Relaxed point defects in GaIn3As4 (P-43m)

Each is one defect in a periodic cell, named by the atoms that it adds and removes. Nearby atoms may have rearranged, and its site needn't be the most stable one. Unless it was free, the lattice is the bulk crystal's, which may come from another functional.

One interstitial As atom (As25Ga6In18, charge +3), relaxed in r2SCAN+rVV10:
49
Lattice="-5.9729 -5.9729 5.9729 -5.9729 5.9729 5.9729 -5.9729 0 -11.9457" pbc="T T T"
As -10.511 -1.432 -7.405
As -7.438 1.385 -7.344
As -11.933 -3.011 -5.962
In -8.774 -3.016 -5.973
Ga -11.952 5.828 -5.961
Ga -5.963 -0.025 -5.946
In -8.96 2.98 -5.945
As -4.564 1.44 -4.55
As -10.507 -4.581 -4.523
As -7.371 -1.427 -4.495
As -10.485 1.43 -4.518
As -13.383 4.456 -4.531
In -3.089 -0.105 -3.093
In -8.953 -0.017 -2.978
In -11.907 2.969 -2.982
In -6 2.962 -2.987
In -11.951 -2.996 -2.802
As -13.306 1.365 -1.462
As -10.479 -1.417 -1.392
As -4.552 -1.431 -1.414
As -7.422 1.429 -1.437
As -10.535 4.534 -1.416
In -8.964 -3.021 0.001
Ga -11.909 -0.014 0.039
Ga -6.015 -0.014 -0.03
In -8.962 2.973 -0.001
As -13.369 -1.438 1.417
As -7.444 -1.42 1.396
As -10.502 1.434 1.44
As -7.388 4.528 1.418
As -4.621 1.374 1.463
In -5.983 -2.997 2.819
In -2.895 0.055 2.89
In -8.97 -0.017 2.975
In -11.922 2.966 2.994
In -6.014 2.972 2.99
In -14.817 -0.108 3.105
As -7.418 -4.582 4.533
As -10.553 -1.421 4.499
As -7.438 1.427 4.52
As -4.544 4.469 4.537
As -13.353 1.442 4.563
In -8.969 2.976 5.942
In -9.144 -3.02 5.964
Ga -11.956 -0.025 5.959
Ga -5.979 0.132 5.978
As -7.414 -1.439 7.408
As -10.485 1.387 7.358
In -9.052 0.051 9.052

As in place of one In atom (As49Ga12In35, charge +2), loosely relaxed in r2SCAN+rVV10:
96
Lattice="5.9729 11.9457 5.9729 5.9729 5.9729 -11.9457 -5.9729 11.9457 -5.9729" pbc="T T T"
As 1.383 19.435 -16.408
In 3.001 17.924 -14.862
As 1.44 16.469 -13.38
As 4.526 25.299 -13.365
As 4.552 13.346 -13.348
In -2.978 14.934 -11.956
Ga 0.071 17.933 -11.959
Ga -0.005 11.937 -11.932
In 3.004 14.924 -11.932
In 3.009 20.85 -11.938
As -1.429 16.531 -10.558
As 1.435 13.371 -10.513
As 4.54 16.501 -10.518
As 1.433 19.364 -10.499
As 4.526 22.469 -10.524
As 7.397 25.32 -10.517
As 4.578 10.453 -10.444
As 5.968 8.963 -8.958
In -0.007 14.948 -8.957
In 5.971 14.954 -8.958
In 2.995 17.92 -8.951
In 5.974 20.899 -8.958
In 2.98 23.894 -8.956
In 5.971 26.859 -8.956
In 2.966 11.961 -8.9
As 4.592 7.487 -7.475
As 7.36 10.442 -7.484
As 1.384 10.536 -7.403
As -1.465 13.392 -7.386
As 4.539 13.399 -7.407
As 1.428 16.502 -7.407
As 7.403 16.503 -7.407
As 4.536 19.361 -7.4
As 1.43 22.47 -7.4
As 7.417 22.477 -7.393
As 4.547 25.316 -7.4
In 2.967 9.033 -5.973
Ga 5.91 11.926 -5.99
In 2.976 14.945 -5.968
In 8.944 14.925 -5.989
In -2.975 15.006 -5.975
Ga 0.021 17.937 -5.966
Ga 5.951 17.908 -5.984
In 2.981 20.911 -5.966
In 8.937 20.851 -5.983
Ga -0.022 11.964 -5.949
Ga 11.877 17.937 -5.945
As 1.442 7.418 -4.577
As 7.4 13.338 -4.588
As 7.359 19.358 -4.55
As -1.465 10.535 -4.529
As 4.535 10.517 -4.523
As 1.431 13.382 -4.548
As -1.399 16.498 -4.539
As 4.535 16.493 -4.542
As 10.5 16.469 -4.536
As 1.427 19.376 -4.522
As 4.523 22.477 -4.531
In -2.98 5.978 -2.991
In 3.001 6.001 -2.999
In 0.004 8.955 -2.976
In 5.972 8.964 -2.964
In 2.989 11.974 -2.977
In 0.027 14.937 -2.981
In 5.987 14.928 -3.015
In 2.988 17.93 -2.986
In 8.944 17.932 -3.05
In -0.017 20.92 -2.958
In 5.942 20.912 -2.984
In 2.966 23.903 -2.98
As 1.439 4.554 -1.462
As 4.546 7.404 -1.422
As 1.439 10.522 -1.439
As -1.39 13.379 -1.423
As 4.567 13.391 -1.433
As 1.443 16.496 -1.431
As 7.434 16.508 -1.45
As 4.536 19.36 -1.423
As 1.418 22.505 -1.382
Ga 0.066 5.959 0.014
In 3.002 8.974 -0.009
Ga 0.024 11.935 0.014
Ga 5.978 11.948 0.004
In 3.003 14.937 -0.007
Ga 0.007 17.904 0.001
Ga 5.979 17.919 -0.018
In 2.976 20.906 0.007
As 1.432 7.433 1.429
As 4.544 10.527 1.436
As 1.438 13.393 1.423
As 7.405 13.393 1.421
As 4.55 16.507 1.421
In 3.001 5.988 2.927
In 2.979 11.95 2.977
In 5.972 14.94 2.966
As 4.542 13.39 4.527

One interstitial Ga atom (As48Ga13In36, charge +3), relaxed in r2SCAN+rVV10:
97
Lattice="5.9729 11.9457 5.9729 5.9729 5.9729 -11.9457 -5.9729 11.9457 -5.9729" pbc="T T T"
In 2.985 17.918 -14.744
As 4.512 13.356 -13.349
As 1.393 16.442 -13.34
As 4.58 19.377 -13.334
As 4.562 25.336 -13.345
Ga 5.984 11.955 -11.929
In 2.984 14.922 -11.905
Ga 0.006 17.917 -11.923
Ga 5.974 17.9 -11.913
In 2.981 20.901 -11.915
Ga 5.968 23.85 -11.947
As 4.548 10.505 -10.539
As 1.413 13.348 -10.5
As -1.476 16.509 -10.53
As 4.532 16.483 -10.504
As 1.425 19.343 -10.51
As 4.537 22.459 -10.507
As 7.362 25.283 -10.482
In 0.02 8.951 -8.967
In 3.022 11.95 -8.956
In 5.969 14.929 -8.956
In 0.049 15.015 -9.035
In 2.977 17.91 -8.958
In 8.926 17.915 -8.963
In 0.002 20.899 -8.96
In 5.959 20.887 -8.961
In 2.981 23.892 -8.964
In 5.949 26.867 -8.957
In 5.93 9.047 -8.872
In 8.96 23.865 -8.949
As 4.565 7.378 -7.417
As 1.478 10.488 -7.433
As 7.446 10.541 -7.387
As -1.443 13.353 -7.371
As 4.561 13.365 -7.403
As 1.423 16.477 -7.382
As 7.392 16.49 -7.41
As 4.543 19.33 -7.408
As 10.481 19.371 -7.432
As 1.431 22.458 -7.417
As 7.394 22.451 -7.414
As 4.539 25.314 -7.403
In 3.03 8.954 -5.977
Ga -2.988 11.942 -5.971
Ga 0.167 11.937 -5.97
Ga 5.978 11.943 -5.96
In 3.021 14.927 -5.983
In 8.926 14.927 -5.981
In -2.989 15.125 -5.976
Ga -0.002 17.927 -5.978
Ga 5.971 17.908 -5.975
Ga 11.784 17.912 -5.974
In 2.988 20.894 -6.013
In 8.936 20.904 -5.974
Ga 5.98 23.884 -5.998
As 1.42 7.418 -4.578
As -1.438 10.533 -4.56
As -4.533 13.359 -4.573
As 1.458 19.339 -4.565
As 7.397 19.348 -4.556
As 4.575 22.425 -4.58
As 4.555 10.509 -4.548
As 1.471 13.4 -4.524
As 7.4 13.374 -4.543
As -1.397 16.527 -4.497
As 4.551 16.485 -4.547
As 10.47 16.466 -4.521
In 2.986 23.896 -3.173
In -0.064 20.823 -3.078
In 2.986 6.019 -2.987
In 3.017 11.937 -2.99
In 0.017 14.926 -2.977
In 5.972 14.922 -2.993
In 2.986 17.891 -3
In 8.935 17.931 -2.986
In 0.058 8.87 -2.894
As 1.393 4.588 -1.482
As 4.587 19.308 -1.468
As 4.546 7.411 -1.426
As 1.429 10.541 -1.437
As 4.546 13.376 -1.435
As 1.439 16.484 -1.433
As 7.401 16.487 -1.443
As 1.441 22.479 -1.415
In 2.987 8.953 -0.003
Ga 5.97 11.928 -0.033
In 2.988 14.916 -0.004
In 8.961 14.931 -0.033
Ga 5.981 17.88 0.005
In 2.988 20.709 -0.003
As 1.43 7.418 1.427
As 4.536 10.543 1.428
As 1.422 13.381 1.423
As 7.36 13.411 1.385
As 4.529 16.489 1.425
In 2.991 6.018 2.993
In 5.954 14.934 2.975

As in place of one Ga atom (As49Ga11In36, charge +2), relaxed in r2SCAN+rVV10:
96
Lattice="5.9729 11.9457 5.9729 5.9729 5.9729 -11.9457 -5.9729 11.9457 -5.9729" pbc="T T T"
In 0.064 14.903 -14.901
As 1.435 16.492 -13.357
In -2.972 14.944 -11.955
In 2.961 8.987 -11.891
Ga 0.009 11.945 -11.934
In 2.999 14.923 -11.934
Ga 0.007 17.915 -11.922
In 2.989 20.898 -11.94
As 4.54 10.539 -10.516
As 1.429 13.385 -10.515
As -1.433 16.49 -10.511
As 4.534 16.496 -10.51
As 1.43 19.355 -10.512
As 4.54 22.459 -10.512
In -2.957 12.016 -8.986
In 2.981 11.964 -8.95
In 0.014 14.946 -8.959
In 5.957 14.924 -8.967
In 2.982 17.923 -8.952
In 5.967 20.9 -8.955
In 2.989 23.893 -8.963
In 2.96 6.043 -8.932
In -0.007 8.971 -8.946
In 5.915 8.985 -8.933
As 4.55 7.403 -7.38
As 1.438 10.517 -7.409
As 7.418 10.506 -7.415
As -1.402 13.375 -7.4
As 4.548 13.376 -7.4
As 1.431 16.499 -7.395
As 7.38 16.494 -7.406
As 4.54 19.354 -7.399
As 1.436 22.465 -7.414
As 7.406 22.459 -7.413
As 4.543 25.326 -7.411
Ga 0.013 5.971 -5.965
In 2.99 8.974 -5.963
As -5.972 11.944 -5.973
Ga 0.026 11.941 -5.968
Ga 5.983 11.941 -5.982
In 2.99 14.932 -5.978
In 8.936 14.908 -6.036
In -2.955 14.959 -6.036
Ga -0.007 17.914 -5.964
Ga 5.951 17.915 -5.968
In 2.98 20.905 -5.978
In -2.953 8.93 -5.912
As 1.435 7.412 -4.548
As -1.409 10.518 -4.54
As 4.554 10.526 -4.544
As -4.532 13.387 -4.537
As 1.437 13.382 -4.546
As 7.415 13.387 -4.545
As -1.439 16.479 -4.53
As 4.534 16.492 -4.539
As 10.509 16.485 -4.532
As 1.431 19.36 -4.534
As 7.377 19.357 -4.547
As 4.527 22.461 -4.539
In 0.056 3.013 -3.012
In -2.972 5.97 -2.975
In 2.998 5.991 -2.993
In 0.015 8.95 -2.977
In 5.971 8.959 -2.985
In -2.952 11.892 -2.954
In 2.995 11.95 -2.992
In 0.009 14.925 -2.987
In 5.97 14.932 -2.995
In 2.984 17.92 -2.985
In -0.06 20.882 -3.011
As 1.433 4.566 -1.436
As -1.425 7.407 -1.429
As 4.549 7.404 -1.427
As 1.438 10.523 -1.441
As -1.424 13.384 -1.428
As 4.55 13.381 -1.435
As 1.436 16.486 -1.435
As 7.409 16.488 -1.449
As -1.424 19.326 -1.427
As 4.539 19.352 -1.433
As 1.444 22.458 -1.439
Ga 0.004 5.984 0.002
In 2.981 8.952 -0.018
Ga 0.005 11.923 0.003
Ga 5.979 11.943 -0.022
In 2.993 14.927 -0.009
Ga 0.004 17.889 0.003
As 1.429 7.414 1.426
As 4.542 10.521 1.406
As 1.429 13.392 1.426
As 7.402 13.385 1.403
As 4.536 16.485 1.431
As 1.431 19.329 1.428
In 2.977 5.973 2.975
In 2.953 11.889 2.953
As 4.529 13.387 4.528

One As vacancy (As47Ga12In36, charge +3), relaxed in r2SCAN+rVV10:
95
Lattice="5.9729 11.9457 5.9729 5.9729 5.9729 -11.9457 -5.9729 11.9457 -5.9729" pbc="T T T"
As 1.369 16.48 -13.388
Ga 5.961 23.857 -11.955
Ga 5.981 11.978 -11.934
In 2.992 14.925 -11.941
Ga 0.007 17.929 -11.898
In 2.979 20.89 -11.877
As 4.515 10.51 -10.567
As 1.413 13.377 -10.537
As -1.449 16.487 -10.52
As 4.531 16.493 -10.522
As 1.42 19.346 -10.488
As 4.538 22.466 -10.5
As 7.393 25.274 -10.523
In 2.968 11.972 -8.958
In 0.007 14.939 -8.975
In 5.952 14.931 -8.962
In 2.987 17.91 -8.952
In 8.907 17.887 -9.006
In 5.961 20.896 -8.951
In 2.978 23.887 -8.951
In 8.961 23.872 -8.952
In 5.974 26.815 -8.99
In 5.71 9.263 -8.658
As 4.53 7.349 -7.414
As 1.426 10.514 -7.421
As -1.438 13.324 -7.418
As 4.546 13.366 -7.41
As 1.427 16.48 -7.412
As 7.385 16.487 -7.413
As 4.536 19.344 -7.409
As 10.465 19.372 -7.448
As 1.422 22.456 -7.414
As 7.395 22.463 -7.409
As 4.538 25.322 -7.405
As 7.474 10.575 -7.347
Ga 11.585 17.57 -6.321
In -2.685 15.235 -6.236
In 2.972 8.962 -5.968
Ga 0.048 11.956 -5.964
In 2.999 14.932 -5.995
In 8.908 14.894 -5.998
Ga 0.043 17.947 -5.986
Ga 5.94 17.895 -5.987
In 2.992 20.913 -5.996
In 8.888 20.871 -5.968
Ga 5.96 23.879 -5.984
Ga 5.961 11.972 -5.931
As 1.408 7.401 -4.562
As -1.443 10.506 -4.602
As 1.463 13.373 -4.557
As 1.456 19.359 -4.556
As 7.335 19.352 -4.554
As 4.536 10.503 -4.55
As 7.389 13.383 -4.516
As -1.369 16.548 -4.475
As 4.528 16.483 -4.548
As 10.464 16.456 -4.514
As 4.528 22.469 -4.549
In 2.949 23.912 -3.055
In 2.984 5.996 -3.002
In 0.007 8.951 -2.982
In 5.955 8.958 -2.977
In 2.999 11.936 -2.988
In 0.073 14.917 -2.998
In 5.948 14.939 -2.98
In 2.989 17.916 -2.993
In 8.88 17.938 -3.018
In -0.025 20.871 -3.034
In 5.94 20.915 -2.983
In -2.682 11.683 -2.682
As 1.375 4.534 -1.455
As 1.451 22.435 -1.473
As -1.436 7.4 -1.438
As 4.538 7.392 -1.431
As 1.428 10.52 -1.445
As -1.366 13.444 -1.37
As 4.537 13.371 -1.436
As 1.444 16.493 -1.433
As 7.389 16.496 -1.438
As -1.421 19.354 -1.421
As 4.535 19.351 -1.433
In 2.987 8.958 -0.025
Ga 0.035 11.919 0.031
Ga 5.955 11.922 -0.027
In 2.992 14.922 -0.011
In 8.959 14.942 -0.028
Ga 5.95 17.905 -0.008
In 2.95 20.844 0.004
As 1.42 7.431 1.416
As 4.529 10.514 1.416
As 1.421 13.398 1.422
As 7.389 13.379 1.366
As 4.53 16.488 1.428
In 5.972 14.896 2.92
In 2.976 6.041 2.972

Ga in place of one As atom (As47Ga13In36, charge -2), relaxed in r2SCAN+rVV10:
96
Lattice="5.9729 11.9457 5.9729 5.9729 5.9729 -11.9457 -5.9729 11.9457 -5.9729" pbc="T T T"
In 2.904 17.992 -15.007
In -0.008 14.951 -14.931
As 1.446 16.485 -13.378
Ga 5.961 11.915 -11.955
In 2.973 14.922 -11.961
Ga -0.016 17.898 -11.97
In 2.98 20.902 -11.988
In 3.024 8.954 -11.949
As 4.536 10.524 -10.49
As 1.427 13.373 -10.534
As -1.438 16.485 -10.516
As 4.538 16.479 -10.526
As 1.421 19.349 -10.54
As 4.531 22.455 -10.526
In 3.019 5.971 -8.959
In 6.041 8.89 -9.015
In 2.97 11.942 -8.975
In -0.003 14.912 -8.981
In 5.964 14.917 -8.963
In 2.985 17.923 -8.979
In 5.974 20.902 -8.967
In 2.985 23.892 -8.965
In -2.983 11.944 -8.932
As 4.532 7.426 -7.388
As 1.427 10.512 -7.41
As 7.361 10.526 -7.401
As -1.414 13.398 -7.416
As 4.53 13.367 -7.399
As 1.433 16.485 -7.433
As 7.404 16.476 -7.418
As 4.549 19.342 -7.41
As 7.41 22.448 -7.41
As 1.428 22.458 -7.412
As 4.545 25.311 -7.407
In 2.967 8.942 -5.977
In -2.983 8.98 -5.983
Ga -0.027 11.925 -5.986
Ga 5.965 11.936 -5.959
In 2.974 14.925 -5.979
In 8.945 14.905 -5.968
Ga 0.012 17.906 -5.982
Ga 5.986 17.907 -5.973
In 2.999 20.908 -5.979
Ga 5.979 23.875 -5.977
In 2.984 26.865 -5.972
Ga -5.924 11.962 -5.929
In -3.045 14.864 -5.911
Ga -4.574 13.372 -4.577
As 1.407 13.376 -4.553
As -1.43 16.497 -4.588
As 10.488 16.463 -4.569
As 1.441 19.345 -4.573
As 7.415 19.346 -4.55
As 1.412 7.403 -4.549
As -1.436 10.515 -4.525
As 4.514 10.513 -4.54
As 7.377 13.374 -4.533
As 4.536 16.485 -4.547
As 4.541 22.463 -4.542
In -0.002 2.983 -2.954
In 2.968 5.972 -3.003
In -0.017 8.95 -3.001
In 5.968 8.952 -2.999
In 2.966 11.95 -2.987
In -0.045 14.928 -2.995
In 5.969 14.936 -2.975
In -2.993 17.883 -2.994
In 2.98 17.918 -2.99
In 0.007 20.877 -3.004
In 5.976 20.892 -2.991
As 1.407 22.435 -1.463
As 1.453 4.554 -1.439
As -1.43 7.398 -1.431
As 4.547 7.394 -1.444
As 1.419 10.507 -1.436
As -1.443 13.341 -1.442
As 4.538 13.37 -1.427
As 1.419 16.481 -1.446
As 7.408 16.492 -1.435
As -1.441 19.334 -1.444
As 4.54 19.338 -1.431
In 2.982 8.944 -0.011
Ga 5.973 11.934 0.011
Ga -0.012 11.952 -0.01
In 2.979 14.929 -0.002
Ga 0.002 17.916 0
Ga 5.972 17.905 0.002
As 1.421 7.393 1.42
As 4.529 10.503 1.429
As 1.42 13.37 1.418
As 7.398 13.373 1.437
As 4.538 16.477 1.432
As 1.426 19.361 1.423
In 2.981 11.964 2.979
In 2.981 17.923 2.979
As 4.539 13.344 4.535
